Relaxed surfaces of Si5N4O4 (Pca21)

Miller indices refer to the conventional cell with roughly a = 5.5 Å, b = 23.1 Å, c = 4.9 Å. A slab's termination, or an adsorbate's site, needn't be the most stable one. Unless it was free, the lattice is the bulk crystal's, which may come from another functional.

A (110) slab (32 N, 32 O and 40 Si atoms), relaxed in r2SCAN with the first 40 atoms held:
104
Lattice="4.8739 0 0 0 23.7004 0 0 0 24.9778" pbc="T T F"
N 3.051 6.501 10.432
Si 1.379 6.151 10.661
Si 3.937 17.759 10.785
O 3.593 9.155 10.878
Si 3.816 20.84 11.144
N 0.612 21.254 11.179
O 1.155 4.685 11.321
O 3.593 19.242 11.302
N 3.066 2.677 11.354
Si 1.391 3.081 11.4
Si 3.816 7.66 11.464
N 3.011 14.062 11.46
N 0.612 7.307 11.683
Si 1.347 13.686 11.684
O 3.584 16.702 11.944
O 1.147 12.179 12.247
Si 3.784 15.195 12.507
N 3.049 21.574 12.508
N 0.574 14.819 12.731
Si 1.379 21.221 12.727
Si 3.828 2.1 12.791
N 0.629 2.503 12.837
O 3.592 0.496 12.87
O 1.156 9.639 12.889
N 3.049 7.626 13.012
Si 1.379 8.041 13.047
O 1.156 19.726 13.313
Si 1.5 11.122 13.406
Si 3.816 22.729 13.53
O 3.062 11.229 13.802
N 0.614 22.38 13.759
O 1.147 17.171 13.896
N 3.011 15.136 14.051
Si 1.347 15.573 14.08
N 3.066 2.823 14.168
Si 1.391 2.485 14.392
Si 3.816 7.062 14.448
Si 1.5 18.64 14.448
O 3.592 5.455 14.526
N 0.614 7.477 14.493
O 1.082 11.191 6.974
N 3.094 20.19 7.159
O 1.12 8.454 7.37
N 0.671 1.097 7.476
O 3.496 22.873 7.484
N 3.057 6.422 7.607
Si 1.606 19.921 7.684
Si 4.042 0.643 7.784
Si 1.611 7.052 7.928
Si 1.444 9.999 7.93
O 1.082 18.417 7.877
Si 3.787 21.366 8.103
O 3.005 9.922 8.419
O 1.111 15.856 8.391
N 0.613 21.105 8.399
N 3.067 13.897 8.645
N 3.08 1.561 8.806
Si 1.576 14.402 8.909
Si 1.392 1.223 8.967
Si 3.799 5.841 8.973
Si 1.469 17.312 9
O 3.656 4.215 9.138
N 0.608 6.291 9.097
O 0.606 10.075 9.346
O 3.01 17.431 9.478
Si 3.921 10.224 9.702
N 3.059 21.411 9.715
Si 3.856 2.766 9.802
Si 1.4 21.888 9.774
O 1.233 23.479 9.785
N 0.642 2.379 10.026
Si 3.77 13.299 10.023
N 0.567 13.802 10.144
O 3.641 11.711 10.304
O 0.601 17.602 10.343
O 0.617 11.483 14.739
O 3.029 18.677 14.966
O 1.184 1.015 15.062
Si 3.926 11.564 15.122
N 3.039 22.644 15.093
Si 1.356 23.109 15.198
Si 3.796 3.981 15.251
N 0.619 3.675 15.393
Si 3.763 14.618 15.494
N 0.567 15.085 15.562
O 3.606 13.038 15.728
N 3.03 7.852 15.815
O 0.59 18.893 15.791
Si 1.336 7.553 16.097
O 3.54 10.531 16.317
Si 3.926 19.05 16.259
Si 4.059 21.974 16.258
Si 1.599 4.57 16.424
Si 4.037 9.013 16.515
N 0.663 22.485 16.59
O 1.09 6.048 16.749
N 3.071 4.027 16.753
O 3.571 20.531 16.796
N 2.992 15.437 16.853
Si 1.328 15.488 17.014
N 0.644 8.729 17.057
O 3.621 18.029 17.493
Si 3.868 16.502 17.94
N 0.543 16.039 18.308

A (100) slab (32 N, 32 O and 40 Si atoms), relaxed in r2SCAN:
104
Lattice="4.8739 0 0 0 23.0437 0 0 0 23.8467" pbc="T T F"
O 0.88 7.978 6.756
O 0.958 2.217 7.044
N 3.054 0.328 7.091
N 3.043 4.11 7.079
N 3.064 11.762 7.078
N 3.069 18.336 7.09
O 1.063 13.724 7.153
O 1.055 16.388 7.166
Si 1.558 0.765 7.447
Si 1.544 3.679 7.427
Si 1.582 12.228 7.46
Si 1.587 17.877 7.482
Si 4.47 7.956 7.564
O 3.696 6.643 8.048
O 3.727 20.854 8.031
O 3.709 9.249 8.124
Si 1.334 15.053 8.05
Si 3.772 5.02 8.268
Si 3.79 10.88 8.289
Si 3.793 19.25 8.284
Si 3.783 22.459 8.286
N 0.568 4.558 8.489
N 0.584 11.348 8.506
N 0.591 18.784 8.505
N 0.583 22.921 8.501
O 2.855 15.054 8.585
O 0.43 15.049 9.381
N 3.034 4.741 9.849
N 3.042 11.214 9.861
Si 3.782 15.064 9.918
N 3.046 18.929 9.863
N 3.043 22.767 9.863
Si 1.356 5.083 9.96
Si 1.363 10.871 9.992
Si 1.365 19.27 10
Si 1.365 22.423 9.993
O 1.073 6.68 10.106
O 1.086 9.283 10.195
O 1.073 20.846 10.24
O 3.56 2.242 10.779
O 3.521 13.749 10.809
O 3.529 16.39 10.792
Si 1.431 7.952 11.03
Si 3.796 0.657 11.094
Si 3.789 3.826 11.093
Si 3.787 12.162 11.091
Si 3.791 17.978 11.09
N 0.602 0.292 11.24
N 0.593 4.21 11.242
N 0.594 11.79 11.241
N 0.601 18.339 11.241
O 2.986 7.918 11.457
O 0.549 7.918 12.39
N 3.039 0.292 12.607
N 3.03 4.21 12.604
N 3.031 11.79 12.605
N 3.038 18.339 12.606
Si 1.359 0.657 12.753
Si 1.352 3.826 12.754
Si 3.868 7.952 12.816
Si 1.35 12.162 12.755
Si 1.354 17.978 12.757
O 1.084 13.749 13.038
O 1.123 2.242 13.068
O 1.092 16.39 13.054
O 3.51 20.846 13.606
O 3.51 6.68 13.74
O 3.523 9.283 13.652
Si 3.802 19.27 13.847
Si 3.793 5.083 13.886
Si 3.8 10.871 13.855
Si 1.345 15.064 13.929
Si 3.802 22.423 13.854
N 0.597 4.741 13.998
N 0.605 11.214 13.985
N 0.609 18.929 13.984
N 0.606 22.767 13.984
O 2.867 15.049 14.466
N 3.021 11.348 15.341
O 0.418 15.054 15.262
N 3.027 18.784 15.341
N 3.02 22.921 15.346
N 3.005 4.558 15.358
Si 1.335 5.02 15.579
Si 1.353 10.88 15.558
Si 1.356 19.25 15.562
Si 1.346 22.459 15.561
O 1.272 9.249 15.722
O 1.259 6.643 15.799
Si 3.771 15.053 15.797
O 1.29 20.854 15.815
Si 2.033 7.956 16.282
Si 3.995 0.765 16.4
Si 3.981 3.679 16.42
Si 4.019 12.228 16.387
Si 4.024 17.877 16.365
O 3.5 13.724 16.694
O 3.492 16.388 16.681
N 0.617 0.328 16.756
O 3.395 2.217 16.803
N 0.606 4.11 16.767
N 0.627 11.762 16.769
N 0.632 18.336 16.757
O 3.316 7.978 17.091

A (110) slab (32 N, 32 O and 40 Si atoms), relaxed in r2SCAN with the first 40 atoms held:
104
Lattice="4.8739 0 0 0 23.7004 0 0 0 24.191" pbc="T T F"
N 0.629 2.357 10.023
Si 3.784 13.308 10.111
N 0.574 13.745 10.14
O 3.584 11.71 10.295
N 3.051 6.501 10.432
O 0.626 17.652 10.389
Si 1.379 6.151 10.661
Si 3.937 17.759 10.785
O 3.593 9.155 10.878
Si 3.816 20.84 11.144
N 0.612 21.254 11.179
O 1.155 4.685 11.321
O 3.593 19.242 11.302
N 3.066 2.677 11.354
Si 1.391 3.081 11.4
Si 3.816 7.66 11.464
N 3.011 14.062 11.46
N 0.612 7.307 11.683
Si 1.347 13.686 11.684
O 3.584 16.702 11.944
O 1.147 12.179 12.247
Si 3.784 15.195 12.507
N 3.049 21.574 12.508
N 0.574 14.819 12.731
Si 1.379 21.221 12.727
Si 3.828 2.1 12.791
N 0.629 2.503 12.837
O 3.592 0.496 12.87
O 1.156 9.639 12.889
N 3.049 7.626 13.012
Si 1.379 8.041 13.047
O 1.156 19.726 13.313
Si 1.5 11.122 13.406
Si 3.816 22.729 13.53
O 3.062 11.229 13.802
N 0.614 22.38 13.759
O 1.147 17.171 13.896
N 3.011 15.136 14.051
Si 1.347 15.573 14.08
N 3.066 2.823 14.168
O 2.551 11.432 7.133
N 3.077 20.148 7.168
O 1.325 8.723 7.418
N 0.25 13.103 7.447
N 0.655 1.116 7.46
Si 3.557 12.678 7.532
O 3.517 22.847 7.491
N 3.075 6.537 7.604
Si 1.605 19.836 7.728
Si 4.039 0.626 7.787
O 1.106 18.321 7.905
Si 1.657 7.201 7.959
Si 1.943 10.123 8.054
Si 3.783 21.324 8.106
O 1.107 15.745 8.42
N 0.606 21.041 8.407
O 3.404 9.68 8.544
Si 1.135 14.086 8.559
N 2.811 13.654 8.674
N 3.071 1.571 8.79
Si 1.384 1.212 8.951
Si 3.806 5.882 8.954
Si 1.462 17.198 9.048
O 3.703 4.25 9.12
N 0.61 6.414 9.078
O 0.872 10.442 9.281
O 3.021 17.355 9.485
N 3.055 21.397 9.709
O 1.224 23.455 9.734
Si 3.853 2.773 9.792
Si 4.186 10.254 9.833
Si 1.393 21.859 9.768
Si 1.416 2.407 14.399
Si 3.83 7.022 14.423
Si 1.749 18.627 14.358
O 3.661 5.426 14.457
N 0.618 7.484 14.482
O 0.584 11.526 14.706
O 3.309 18.439 14.91
O 1.266 0.931 15.071
Si 3.899 11.683 15.143
N 3.047 22.467 15.113
Si 3.821 3.968 15.24
Si 1.369 22.999 15.237
N 0.634 3.61 15.401
N 0.374 15.227 15.517
Si 3.572 14.795 15.632
O 0.967 19.201 15.647
N 3.043 7.84 15.784
O 3.544 13.136 15.771
Si 1.346 7.557 16.085
Si 4.38 18.758 16.137
Si 4.094 21.68 16.232
O 3.543 10.56 16.286
Si 1.602 4.555 16.404
Si 4.042 9.045 16.463
N 0.638 22.344 16.587
N 3.092 4.064 16.731
O 1.08 6.034 16.7
N 2.687 15.778 16.744
Si 1.12 16.203 16.659
O 3.762 20.158 16.773
N 0.64 8.733 17.023
O 0.114 17.449 17.058

A (120) slab (48 N, 48 O and 60 Si atoms), relaxed in r2SCAN with the first 108 atoms held:
156
Lattice="4.8739 0 0 0 25.5694 0 0 0 32.4434" pbc="T T F"
N 0.614 1.33 11.182
O 3.593 13.364 11.152
N 3.051 10.675 11.275
O 1.156 24.21 11.306
Si 3.828 6.822 11.458
Si 3.784 19.611 11.472
Si 1.379 10.382 11.573
N 0.629 6.538 11.748
N 0.574 19.291 11.77
O 1.147 16.608 11.853
O 1.155 3.89 11.953
Si 3.816 12.026 12.04
N 0.612 11.727 12.329
N 3.051 1.92 12.411
Si 1.379 2.336 12.368
O 1.147 21.836 12.413
O 1.155 9.087 12.527
Si 1.5 23.388 12.643
Si 1.391 7.535 12.942
Si 1.347 20.312 12.93
N 3.066 7.132 12.982
O 1.156 14.26 13.016
N 3.011 19.879 12.994
O 3.062 23.554 13.018
Si 1.5 15.819 13.209
Si 1.379 12.731 13.507
N 3.049 12.319 13.56
O 3.062 16.007 13.573
Si 3.816 1.674 13.944
N 0.612 2.087 13.89
O 0.626 23.968 13.877
Si 3.937 24.156 14.241
O 3.593 0.145 14.434
O 0.626 16.42 14.433
Si 3.828 6.87 14.509
N 0.629 7.274 14.468
Si 3.784 19.663 14.521
N 0.574 20.096 14.457
Si 3.937 16.587 14.807
O 3.592 5.318 14.923
N 0.614 12.485 15.04
O 3.584 18.139 15.037
N 3.049 2.679 15.122
Si 3.816 12.069 15.082
Si 1.379 2.38 15.411
O 3.592 10.516 15.498
O 3.584 23.367 15.597
N 3.066 7.867 15.702
N 3.011 20.684 15.68
Si 3.816 4.024 15.877
Si 1.391 7.583 15.992
Si 1.347 20.364 15.978
O 3.593 15.765 16.145
N 0.614 3.73 16.176
O 1.156 1.042 16.299
N 3.051 13.076 16.268
Si 3.828 9.223 16.451
Si 3.784 22.012 16.465
Si 1.379 12.783 16.566
N 0.629 8.939 16.741
O 1.147 19.009 16.846
N 0.574 21.692 16.763
O 1.155 6.291 16.946
Si 3.816 14.427 17.033
N 0.612 14.128 17.322
N 3.051 4.321 17.404
Si 1.379 4.737 17.361
O 1.147 24.237 17.406
O 1.155 11.488 17.52
Si 1.5 0.219 17.636
Si 1.391 9.936 17.935
Si 1.347 22.713 17.923
O 3.062 0.386 18.011
N 3.066 9.533 17.975
O 1.156 16.661 18.009
N 3.011 22.28 17.987
Si 1.5 18.22 18.202
Si 1.379 15.132 18.5
N 3.049 14.72 18.553
O 3.062 18.408 18.566
O 0.626 0.799 18.87
Si 3.816 4.075 18.937
N 0.612 4.487 18.883
Si 3.937 0.988 19.234
O 3.593 2.546 19.427
O 0.626 18.821 19.426
N 0.574 22.497 19.45
Si 3.828 9.271 19.502
N 0.629 9.675 19.461
Si 3.784 22.064 19.514
Si 3.937 18.988 19.8
O 3.592 7.719 19.916
N 0.614 14.886 20.033
O 3.584 20.54 20.03
N 3.049 5.08 20.115
Si 3.816 14.47 20.075
Si 1.379 4.78 20.404
O 3.592 12.917 20.491
O 3.584 0.199 20.59
N 3.066 10.268 20.696
N 3.011 23.085 20.673
Si 3.816 6.425 20.87
Si 1.391 9.984 20.985
Si 1.347 22.765 20.971
O 3.593 18.165 21.138
N 0.614 6.131 21.169
O 1.156 3.443 21.292
N 3.051 15.477 21.261
O 1.057 14.224 6.645
O 0.967 11.766 7.834
Si 1.283 13.399 7.951
N 3.036 9.951 8.549
O 2.795 13.405 8.597
Si 1.564 10.579 8.703
O 0.405 13.952 9.241
N 0.641 4.818 9.473
N 0.535 17.643 9.451
Si 3.752 14.046 9.688
Si 3.946 17.119 9.84
O 3.517 2.869 9.897
Si 4.033 4.382 9.89
O 3.334 15.668 9.854
Si 3.778 9.671 10.012
N 0.59 10.134 10.035
N 3.113 0.194 10.143
O 3.619 8.117 10.511
Si 1.634 0.056 10.733
N 3.056 5.447 10.738
N 2.989 18.288 10.674
Si 3.79 1.547 10.839
Si 1.358 5.185 10.93
Si 1.298 17.92 10.882
Si 3.795 11.622 21.513
Si 1.354 15.26 21.605
Si 3.735 24.456 21.561
N 0.619 11.359 21.705
Si 4.071 16.751 21.711
N 0.552 24.088 21.77
O 1.182 8.689 21.932
N 0.676 16.612 22.3
N 3.027 6.672 22.408
Si 1.341 7.135 22.432
O 1.08 13.937 22.546
O 0.897 1.139 22.59
Si 1.596 12.424 22.554
Si 1.509 25.257 22.603
Si 1.315 2.76 22.755
N 3.078 11.989 22.971
N 2.972 24.733 22.992
O 2.842 2.855 23.202
Si 4.001 6.227 23.74
O 0.358 3.402 23.846
N 0.599 6.856 23.895
Si 3.72 3.408 24.493
O 3.404 5.04 24.61
O 3.494 2.582 25.799

A (010) slab (16 N, 16 O and 20 Si atoms), relaxed in r2SCAN with the first 34 atoms held:
52
Lattice="4.8739 0 0 0 5.5403 0 0 0 36.7637" pbc="T T F"
O 3.592 0.263 11.295
O 1.155 2.507 11.295
Si 3.816 0.562 12.875
Si 1.379 2.208 12.875
N 0.614 0.704 13.269
N 3.051 2.067 13.269
N 0.612 3.472 13.76
N 3.049 4.838 13.76
Si 3.816 3.341 14.155
Si 1.379 4.969 14.155
O 3.593 3.121 15.745
O 1.156 5.19 15.745
Si 1.5 0.498 17.066
O 3.062 0.908 17.078
O 0.626 1.862 17.078
Si 3.937 2.272 17.066
O 3.584 3.152 18.365
O 1.147 5.159 18.365
Si 3.784 3.347 19.962
Si 1.347 4.964 19.962
N 0.574 3.476 20.38
N 3.011 4.834 20.38
N 0.574 0.706 20.819
N 3.011 2.064 20.819
Si 3.784 0.576 21.237
Si 1.347 2.194 21.237
O 3.584 0.382 22.834
O 1.147 2.389 22.834
Si 1.5 3.269 24.133
O 3.062 3.678 24.121
O 0.626 4.632 24.121
Si 3.937 5.042 24.133
O 3.593 0.35 25.454
O 1.156 2.42 25.454
O 1.11 5.233 6.763
Si 1.341 4.993 8.24
Si 3.851 3.389 8.81
N 0.62 3.432 8.859
N 3.025 4.813 8.856
N 3.037 2.021 9.303
N 0.632 0.636 9.385
Si 3.843 0.524 9.709
Si 1.356 2.136 9.72
Si 3.775 0.652 27.04
Si 1.387 2.245 27.054
N 3.044 2.141 27.397
N 0.575 0.762 27.479
N 0.563 3.51 27.885
N 3.032 4.885 27.882
Si 1.391 4.932 27.953
Si 3.759 3.335 28.52
O 3.546 3.131 30.006
